Relaxed structures from a DFT study of these cases:
- the reaction Zr* + F* + Hhfac(g) → Zr(hfac)* + HF(g) at a top Zr atom (originally bonded to 6 F) on β-ZrF4(-111)
- the reaction Zr(hfac)* + 3 F* → Zr vacancy + ZrF3(hfac)(g) at a top Zr atom (originally bonded to 6 F) on β-ZrF4(-111)
- the reaction Zr* + 4 F* → Zr vacancy + ZrF4(g) at a top Zr atom (originally bonded to 6 F) on β-ZrF4(-111)
- the reaction Zr* + 4 F* + Hhfac(g) → Zr vacancy + ZrF3(hfac)(g) + HF(g) at a top Zr atom (originally bonded to 6 F) on β-ZrF4(-111)
- the etch reaction ZrF4(s) + Hhfac(g) → ZrF3(hfac)(g) + HF(g) of bulk ZrF4 (C2/c)
- a top Zr atom (originally bonded to 6 F) carrying 1 hfac (the surface has 1 F fewer) on β-ZrF4(-111)

They can include metastable forms and reference structures, such as a clean host or a free molecule. Learned potentials proposed many of the starting structures, and made any amorphous part.

A slab (C5F113HO2Zr27), relaxed in r2SCAN+rVV10 with the first 40 atoms held:
148
Lattice="12.5928 0 0 -5.6259 14.2797 0 0 0 30" pbc="T T F"
F 6.562 5.092 6
F 6.148 13.282 6.018
F -0.37 8.184 6.238
F 1.135 10.67 6.421
F 6.27 8.835 6.526
F -0.159 4.394 6.559
F 0.443 13.901 6.705
F 3.51 0.959 6.776
F 0.489 1.557 6.794
F 4.364 11.042 6.801
F -3.847 11.376 6.829
F 8.179 2.036 6.931
F 2.119 6.652 6.933
F -2.265 6.295 7.135
F 5.268 2.695 7.272
Zr 12.093 0.12 7.498
Zr 0.02 9.569 7.461
F -1.667 10.677 7.642
F 10.385 1.208 7.726
Zr 5.885 4.556 7.659
F 4.163 5.598 7.713
Zr 5.387 9.849 7.846
Zr 4.942 0.502 7.925
Zr -1.109 5.087 8.024
F 9.955 3.728 8.215
F 3.912 8.376 8.154
F -2.123 13.208 8.306
F -4.617 13.315 8.34
F 6.993 10.913 8.529
F 7.528 3.866 8.616
F 1.436 8.527 8.563
Zr -3.421 11.593 8.655
F 5.202 13.104 8.728
Zr 8.681 2.07 8.759
F 0.542 6.084 8.799
Zr 2.582 6.747 8.757
F -1.248 8.412 8.835
F 6.688 1.378 8.873
F 6.454 6.139 8.859
F 0.396 10.797 9.154
F 6.29 8.604 9.325
F 8.806 0.088 9.444
F -0.318 3.616 9.4
F -3.41 9.598 9.381
F -0.165 0.98 9.483
F 4.01 1.606 9.519
F 4.378 10.828 9.522
F 0.041 13.415 9.47
F 5.025 4.005 9.572
F 2.645 4.794 9.659
F -1.97 6.063 9.751
F 4.333 6.824 10.073
F 8.289 7.258 10.114
F -1.777 11.545 10.181
F 2.127 12.145 10.183
F 10.349 2.119 10.255
F 1.704 2.552 10.439
Zr -2.425 7.983 10.406
Zr 4.056 12.679 10.357
F -4.322 12.011 10.588
Zr 6.25 7.156 10.708
F 7.929 2.639 10.794
Zr 3.622 3.186 10.76
F 1.869 7.262 10.81
Zr 0.118 11.915 10.842
Zr -0.318 2.31 11.016
F -0.493 7.849 11.133
F 5.913 12.819 11.132
F 6.819 5.187 11.202
F 0.758 9.932 11.437
F 5.594 2.832 11.648
F 5.607 8.999 11.578
F -0.852 4.238 11.735
F -2.526 9.367 11.802
F 0.304 0.477 11.875
F -0.481 13.779 11.853
F 3.634 14.05 11.883
F 3.999 11.328 11.969
F 3.511 1.674 12.109
F 9.243 4.265 12.124
F 3.537 4.653 12.122
F -2.561 6.699 12.121
F 3.086 8.959 12.209
F -3.109 13.555 12.246
F 5.074 6.677 12.416
F 7.461 7.446 12.387
Zr 7.278 3.658 12.467
Zr 1.04 8.174 12.488
F -1.008 11.428 12.546
F 1.437 12.096 12.504
Zr 7.546 12.763 12.497
F 10.915 1.915 12.672
F 0.925 2.737 12.759
F -3.794 11.153 13.04
F 6.251 11.162 13.102
F -0.14 6.547 13.207
Zr -1.783 5.149 13.343
Zr 4.711 9.738 13.254
F 8.075 2.004 13.401
F 2.321 6.709 13.382
Zr 4.047 0.03 13.507
F -0.761 8.91 13.541
F 5.573 4.262 13.646
F 5.547 13.634 13.605
Zr 9.743 0.662 13.818
F 7.8 5.238 13.787
Zr 4.081 5.787 14.037
F 1.537 9.642 13.963
Zr -2.146 10.401 13.997
F 9.091 8.771 14.062
F 2.37 1.079 14.219
F 6.441 8.913 14.213
F 5.003 1.489 14.296
F -0.139 4.328 14.302
F 4.102 8.149 14.331
F -4.752 13.188 14.312
F 2.802 13.446 14.301
F 10.017 3.781 14.45
F 2.892 4.046 14.398
F 0.209 13.347 14.371
Zr 7.79 7.26 14.491
F 3.594 10.942 14.466
F -2.184 12.62 14.46
F 9.798 6.422 14.638
Zr 1.514 11.727 14.569
Zr 1.252 2.772 14.85
F 5.914 6.444 14.864
F -0.305 10.937 15.009
F -0.275 1.656 15.111
F 9.692 1.119 15.63
F -2.673 10.371 15.804
F 3.578 5.988 15.854
F 7.899 7.509 16.345
O 2.507 2.025 16.443
F 1.89 11.897 16.401
O 1.018 4.162 16.461
F 0.995 6.74 17.158
C 3.083 2.554 17.431
C 1.736 4.514 17.442
F 4.315 0.526 17.496
F 5.384 2.374 17.878
C 2.797 3.799 17.974
C 4.221 1.727 18.055
C 1.295 5.834 18.088
H 3.361 4.184 18.808
F 0.195 5.614 18.825
F 2.24 6.335 18.885
F 4.029 1.576 19.372

A slab (C5F113HO2Zr27), relaxed in r2SCAN+rVV10 with the first 40 atoms held:
148
Lattice="12.5928 0 0 -5.6259 14.2797 0 0 0 30" pbc="T T F"
F 6.562 5.092 6
F 6.148 13.282 6.018
F -0.37 8.184 6.238
F 1.135 10.67 6.421
F 6.27 8.835 6.526
F -0.159 4.394 6.559
F 0.443 13.901 6.705
F 3.51 0.959 6.776
F 0.489 1.557 6.794
F 4.364 11.042 6.801
F -3.847 11.376 6.829
F 8.179 2.036 6.931
F 2.119 6.652 6.933
F -2.265 6.295 7.135
F 5.268 2.695 7.272
Zr 12.093 0.12 7.498
Zr 0.02 9.569 7.461
F -1.667 10.677 7.642
F 10.385 1.208 7.726
Zr 5.885 4.556 7.659
F 4.163 5.598 7.713
Zr 5.387 9.849 7.846
Zr 4.942 0.502 7.925
Zr -1.109 5.087 8.024
F 9.955 3.728 8.215
F 3.912 8.376 8.154
F -2.123 13.208 8.306
F -4.617 13.315 8.34
F 6.993 10.913 8.529
F 7.528 3.866 8.616
F 1.436 8.527 8.563
Zr -3.421 11.593 8.655
F 5.202 13.104 8.728
Zr 8.681 2.07 8.759
F 0.542 6.084 8.799
Zr 2.582 6.747 8.757
F -1.248 8.412 8.835
F 6.688 1.378 8.873
F 6.454 6.139 8.859
F 0.396 10.797 9.154
F 6.285 8.602 9.328
F -0.312 3.615 9.392
F -3.411 9.599 9.383
F 8.809 0.091 9.453
F -0.167 0.976 9.481
F 4.011 1.605 9.519
F 4.383 10.83 9.524
F 0.043 13.413 9.468
F 5.021 4.006 9.569
F 2.643 4.795 9.661
F -1.969 6.068 9.753
F 4.331 6.822 10.073
F 8.287 7.261 10.117
F 10.349 2.128 10.239
F -1.774 11.543 10.178
F 2.133 12.144 10.185
F 1.705 2.547 10.426
Zr -2.426 7.989 10.406
Zr 4.061 12.682 10.365
F -4.31 12.02 10.597
Zr 6.248 7.153 10.71
F 7.926 2.63 10.794
Zr 3.619 3.185 10.756
F 1.865 7.258 10.818
Zr 0.123 11.912 10.841
Zr -0.318 2.31 11.007
F -0.497 7.86 11.139
F 5.922 12.807 11.133
F 6.813 5.182 11.206
F 0.767 9.93 11.44
F 5.59 2.833 11.64
F 5.612 8.995 11.584
F -0.853 4.241 11.725
F -2.535 9.366 11.811
F -0.477 13.776 11.85
F 0.301 0.478 11.871
F 3.659 14.053 11.894
F 4.004 11.321 11.973
F 3.505 1.674 12.103
F 9.236 4.272 12.1
F 3.527 4.647 12.127
F -2.571 6.706 12.12
F 3.091 8.948 12.214
F -3.105 13.575 12.26
F 5.066 6.671 12.418
F 7.459 7.441 12.39
Zr 7.278 3.645 12.465
Zr 1.042 8.172 12.496
F -1.008 11.423 12.541
F 1.44 12.098 12.504
Zr 7.551 12.768 12.505
F 10.904 1.92 12.639
F 0.929 2.736 12.747
F -3.787 11.165 13.059
F 6.259 11.162 13.113
F -0.146 6.539 13.197
Zr -1.801 5.148 13.323
Zr 4.715 9.732 13.261
F 8.096 2.001 13.397
F 2.32 6.698 13.4
Zr 4.067 0.045 13.504
F -0.758 8.908 13.55
F 5.57 4.252 13.644
F 5.561 13.625 13.61
Zr 9.777 0.675 13.836
F 7.801 5.229 13.783
Zr 4.08 5.761 14.031
F 1.546 9.646 13.963
Zr -2.138 10.406 14.005
F 9.096 8.774 14.085
F 5.086 1.499 14.221
F 6.446 8.909 14.22
F 2.446 1.143 14.278
F -0.167 4.323 14.291
F 4.102 8.152 14.343
F -4.728 13.237 14.309
F 2.826 13.452 14.299
F 10.003 3.769 14.424
F 2.889 4 14.399
F 0.228 13.353 14.377
Zr 7.79 7.255 14.492
F 3.607 10.945 14.471
F -2.163 12.636 14.459
F 9.796 6.415 14.634
Zr 1.531 11.736 14.568
Zr 1.207 2.778 14.845
F 5.912 6.437 14.851
F -0.358 1.666 14.977
F -0.292 10.945 14.997
F 9.668 1.117 15.651
F -2.659 10.395 15.814
F 3.606 5.935 15.861
F 7.895 7.484 16.349
O 1.074 4.287 16.38
F 1.903 11.882 16.403
O 2.098 1.914 16.583
F 1.166 6.829 17.057
C 1.772 4.56 17.393
F 4.403 0.767 17.497
C 2.704 2.383 17.592
C 2.654 3.694 18.033
C 1.506 5.949 17.994
C 3.527 1.328 18.341
F 2.57 6.407 18.655
F 2.726 0.37 18.811
H 3.22 4.016 18.892
F 0.484 5.848 18.863
F 4.207 1.855 19.363

A slab (C5F113HO2Zr27), relaxed in r2SCAN+rVV10 with the first 40 atoms held:
148
Lattice="12.5928 0 0 -5.6259 14.2797 0 0 0 30" pbc="T T F"
F 6.562 5.092 6
F 6.148 13.282 6.018
F -0.37 8.184 6.238
F 1.135 10.67 6.421
F 6.27 8.835 6.526
F -0.159 4.394 6.559
F 0.443 13.901 6.705
F 3.51 0.959 6.776
F 0.489 1.557 6.794
F 4.364 11.042 6.801
F -3.847 11.376 6.829
F 8.179 2.036 6.931
F 2.119 6.652 6.933
F -2.265 6.295 7.135
F 5.268 2.695 7.272
Zr 12.093 0.12 7.498
Zr 0.02 9.569 7.461
F -1.667 10.677 7.642
F 10.385 1.208 7.726
Zr 5.885 4.556 7.659
F 4.163 5.598 7.713
Zr 5.387 9.849 7.846
Zr 4.942 0.502 7.925
Zr -1.109 5.087 8.024
F 9.955 3.728 8.215
F 3.912 8.376 8.154
F -2.123 13.208 8.306
F -4.617 13.315 8.34
F 6.993 10.913 8.529
F 7.528 3.866 8.616
F 1.436 8.527 8.563
Zr -3.421 11.593 8.655
F 5.202 13.104 8.728
Zr 8.681 2.07 8.759
F 0.542 6.084 8.799
Zr 2.582 6.747 8.757
F -1.248 8.412 8.835
F 6.688 1.378 8.873
F 6.454 6.139 8.859
F 0.396 10.797 9.154
F 6.271 8.594 9.34
F -0.293 3.619 9.379
F -3.407 9.603 9.396
F 8.809 0.095 9.466
F -0.153 0.972 9.468
F 4.011 1.592 9.534
F 4.397 10.834 9.534
F 0.054 13.41 9.456
F 5.022 4.003 9.571
F 2.65 4.794 9.675
F -1.965 6.075 9.756
F 4.329 6.816 10.074
F 8.288 7.27 10.138
F 10.355 2.147 10.168
F -1.764 11.542 10.171
F 2.148 12.141 10.181
F 1.708 2.546 10.441
Zr -2.419 7.995 10.416
Zr 4.074 12.693 10.387
F -4.275 12.033 10.613
Zr 6.244 7.138 10.722
F 7.937 2.633 10.808
Zr 3.624 3.179 10.76
F 1.866 7.256 10.816
Zr 0.134 11.916 10.832
Zr -0.329 2.307 10.976
F -0.487 7.883 11.147
F 5.955 12.735 11.12
F 6.811 5.168 11.226
F 0.792 9.943 11.439
F 5.592 2.83 11.643
F 5.637 8.978 11.61
F -0.822 4.253 11.722
F -2.532 9.366 11.834
F -0.476 13.788 11.828
F 0.26 0.458 11.853
F 3.757 14.073 11.9
F 4.005 11.317 11.995
F 3.49 1.685 12.132
F 9.238 4.299 12.115
F -2.549 6.712 12.127
F 3.486 4.606 12.168
F 3.116 8.933 12.198
F -3.103 13.613 12.29
F 5.041 6.645 12.423
F 7.458 7.405 12.41
F 10.834 1.96 12.506
Zr 7.289 3.622 12.486
Zr 1.07 8.187 12.494
F -1.007 11.434 12.528
F 1.444 12.132 12.49
Zr 7.557 12.763 12.515
F 0.885 2.674 12.747
F 6.289 11.146 13.132
F -3.765 11.184 13.101
F -0.133 6.535 13.198
Zr -1.774 5.149 13.318
Zr 4.724 9.73 13.272
F 8.16 2.012 13.415
F 2.329 6.708 13.405
Zr 4.11 0.052 13.498
F -0.721 8.911 13.561
F 5.58 13.573 13.608
F 5.541 4.224 13.664
F 7.783 5.194 13.822
Zr 9.915 0.739 13.895
F 1.592 9.683 13.939
Zr 4.057 5.712 14.041
Zr -2.101 10.406 14.009
F 9.112 8.767 14.121
F 5.156 1.514 14.165
F 6.461 8.898 14.236
F -0.136 4.319 14.333
F -4.704 13.314 14.302
F 2.901 13.493 14.271
F 2.544 1.199 14.406
F 10.048 3.742 14.41
F 2.722 3.956 14.434
F 4.099 8.18 14.362
F 0.267 13.391 14.358
Zr 7.786 7.241 14.503
F 3.647 10.967 14.5
F -2.127 12.658 14.47
F 9.796 6.387 14.63
Zr 1.599 11.791 14.553
F -0.642 1.65 14.678
Zr 1.11 2.662 14.821
F 5.893 6.434 14.836
F -0.236 10.984 14.957
F 9.624 1.106 15.716
F -2.585 10.394 15.827
F 3.592 5.884 15.855
F 7.891 7.44 16.365
F 1.91 11.971 16.398
O 1.175 1.327 16.496
O 1.001 3.919 16.529
C 0.85 1.393 17.711
C 0.721 3.771 17.756
F -0.371 5.845 17.891
F 6.736 13.599 17.86
F -3.719 13.634 18.225
C 0.768 0.023 18.399
C 0.582 2.562 18.418
C 0.556 5.1 18.503
F 1.709 5.77 18.498
H 0.326 2.53 19.463
F 0.541 0.141 19.713
F 0.177 4.912 19.771

A slab (C5F113HO2Zr27), relaxed in r2SCAN+rVV10 with the first 40 atoms held:
148
Lattice="12.5928 0 0 -5.6259 14.2797 0 0 0 30" pbc="T T F"
F 6.562 5.092 6
F 6.148 13.282 6.018
F -0.37 8.184 6.238
F 1.135 10.67 6.421
F 6.27 8.835 6.526
F -0.159 4.394 6.559
F 0.443 13.901 6.705
F 3.51 0.959 6.776
F 0.489 1.557 6.794
F 4.364 11.042 6.801
F -3.847 11.376 6.829
F 8.179 2.036 6.931
F 2.119 6.652 6.933
F -2.265 6.295 7.135
F 5.268 2.695 7.272
Zr 12.093 0.12 7.498
Zr 0.02 9.569 7.461
F -1.667 10.677 7.642
F 10.385 1.208 7.726
Zr 5.885 4.556 7.659
F 4.163 5.598 7.713
Zr 5.387 9.849 7.846
Zr 4.942 0.502 7.925
Zr -1.109 5.087 8.024
F 9.955 3.728 8.215
F 3.912 8.376 8.154
F -2.123 13.208 8.306
F -4.617 13.315 8.34
F 6.993 10.913 8.529
F 7.528 3.866 8.616
F 1.436 8.527 8.563
Zr -3.421 11.593 8.655
F 5.202 13.104 8.728
Zr 8.681 2.07 8.759
F 0.542 6.084 8.799
Zr 2.582 6.747 8.757
F -1.248 8.412 8.835
F 6.688 1.378 8.873
F 6.454 6.139 8.859
F 0.396 10.797 9.154
F 6.284 8.597 9.328
F -0.302 3.615 9.386
F -3.408 9.599 9.39
F 8.808 0.093 9.455
F -0.163 0.967 9.477
F 4.025 1.581 9.55
F 4.386 10.831 9.527
F 0.048 13.418 9.465
F 5.027 3.989 9.571
F 2.646 4.788 9.658
F -1.964 6.068 9.754
F 4.334 6.818 10.076
F 8.29 7.259 10.125
F 10.352 2.136 10.212
F -1.771 11.546 10.176
F 2.136 12.145 10.178
F 1.714 2.532 10.415
Zr -2.421 7.987 10.409
Zr 4.064 12.686 10.371
F -4.299 12.019 10.597
Zr 6.249 7.15 10.715
F 7.934 2.646 10.807
Zr 3.622 3.18 10.762
F 1.871 7.263 10.807
Zr 0.125 11.922 10.835
Zr -0.317 2.305 10.99
F -0.484 7.88 11.13
F 5.935 12.774 11.118
F 6.799 5.175 11.227
F 0.789 9.952 11.433
F 5.638 8.998 11.588
F 5.592 2.812 11.662
F -0.845 4.245 11.724
F -2.523 9.363 11.817
F -0.502 13.79 11.847
F 0.286 0.466 11.868
F 3.698 14.065 11.893
F 4.002 11.325 11.981
F 9.234 4.292 12.143
F 3.563 4.667 12.098
F -2.543 6.706 12.122
F 3.471 1.705 12.162
F 3.113 8.95 12.196
F -3.118 13.585 12.275
F 5.064 6.698 12.428
F 7.47 7.412 12.4
Zr 7.278 3.639 12.486
Zr 1.058 8.193 12.481
F -1.001 11.427 12.536
F 1.442 12.136 12.492
Zr 7.547 12.756 12.505
F 10.888 1.931 12.587
F 0.913 2.73 12.72
F -3.774 11.155 13.048
F 6.27 11.14 13.106
F -0.132 6.557 13.189
Zr -1.756 5.155 13.33
Zr 4.72 9.73 13.26
F 8.132 2.012 13.419
F 2.323 6.746 13.386
Zr 4.059 0.039 13.514
F -0.734 8.915 13.549
F 5.563 13.579 13.588
F 5.532 4.253 13.657
F 7.78 5.195 13.835
Zr 9.845 0.692 13.855
F 1.57 9.676 13.941
Zr 4.064 5.774 14.029
Zr -2.127 10.398 13.997
F 9.104 8.761 14.088
F 6.45 8.899 14.22
F 2.372 1.053 14.346
F 5.02 1.505 14.274
F 2.655 4.161 14.294
F -0.072 4.378 14.318
F -4.745 13.164 14.327
F 2.852 13.484 14.29
F 10.106 3.741 14.426
F 4.096 8.162 14.359
F 0.232 13.377 14.362
Zr 7.787 7.242 14.5
F 3.625 10.958 14.475
F -2.161 12.624 14.464
F 9.796 6.391 14.629
Zr 1.554 11.766 14.552
F -0.365 1.532 14.78
Zr 1.183 2.724 14.81
F 5.904 6.447 14.858
F -0.267 10.966 14.978
F 9.712 1.112 15.674
F -2.62 10.368 15.813
F 3.602 5.89 15.864
O 2.731 2.559 16.304
F 7.908 7.489 16.355
F 1.905 11.929 16.391
O 0.304 3.436 16.617
F 5.242 3.536 16.806
C 2.984 3.203 17.36
C 0.746 3.943 17.69
C 4.451 3.101 17.795
F -0.999 5.511 17.818
F 4.763 1.828 18.052
C 2.068 3.929 18.112
C -0.344 4.598 18.545
F -1.219 3.674 18.949
F 4.701 3.828 18.887
H 2.366 4.428 19.018
F 0.163 5.203 19.623
